Relaxed crystal structures

MgIn10O16 (R3m), relaxed in r2SCAN:
{"group": "R3m", "cell": {"a": 6.472, "c": 30.484}, "sites": [["Mg", "3a", 0, 0, -0.0002], ["In", "3a", 0, 0, 0.1188], ["In", "3a", 0, 0, 0.3119], ["In", "3a", 0, 0, 0.4995], ["In", "3a", 0, 0, 0.6191], ["In", "9b", 0.1626, 0.8374, 0.891], ["In", "9b", 0.1692, 0.8308, 0.3955], ["O", "3a", 0, 0, 0.1883], ["O", "3a", 0, 0, 0.4317], ["O", "3a", 0, 0, 0.6875], ["O", "3a", 0, 0, 0.9325], ["O", "9b", 0.1527, 0.8473, 0.2669], ["O", "9b", 0.1619, 0.8381, 0.7634], ["O", "9b", 0.1675, 0.8325, 0.5249], ["O", "9b", 0.1771, 0.8229, 0.0201]]}

CaIn10O16 (R3m), relaxed in r2SCAN:
{"group": "R3m", "cell": {"a": 6.544, "c": 30.703}, "sites": [["Ca", "3a", 0, 0, 0.0014], ["In", "3a", 0, 0, 0.1188], ["In", "3a", 0, 0, 0.3113], ["In", "3a", 0, 0, 0.5003], ["In", "3a", 0, 0, 0.619], ["In", "9b", 0.1627, 0.8373, 0.8896], ["In", "9b", 0.1678, 0.8322, 0.3963], ["O", "3a", 0, 0, 0.1879], ["O", "3a", 0, 0, 0.4334], ["O", "3a", 0, 0, 0.6874], ["O", "3a", 0, 0, 0.9276], ["O", "9b", 0.1529, 0.8471, 0.2663], ["O", "9b", 0.1645, 0.8355, 0.762], ["O", "9b", 0.1672, 0.8328, 0.5243], ["O", "9b", 0.1878, 0.8122, 0.0218]]}

MgGa10O16 (R3m), relaxed in r2SCAN:
{"group": "R3m", "cell": {"a": 5.888, "c": 28.035}, "sites": [["Mg", "3a", 0, 0, -0.0001], ["Ga", "3a", 0, 0, 0.1183], ["Ga", "3a", 0, 0, 0.3121], ["Ga", "3a", 0, 0, 0.5007], ["Ga", "3a", 0, 0, 0.6207], ["Ga", "9b", 0.1617, 0.8383, 0.8894], ["Ga", "9b", 0.168, 0.832, 0.3967], ["O", "3a", 0, 0, 0.1873], ["O", "3a", 0, 0, 0.4343], ["O", "3a", 0, 0, 0.6876], ["O", "3a", 0, 0, 0.9288], ["O", "9b", 0.1544, 0.8456, 0.2671], ["O", "9b", 0.1634, 0.8366, 0.7634], ["O", "9b", 0.168, 0.832, 0.5231], ["O", "9b", 0.1839, 0.8161, 0.0213]]}
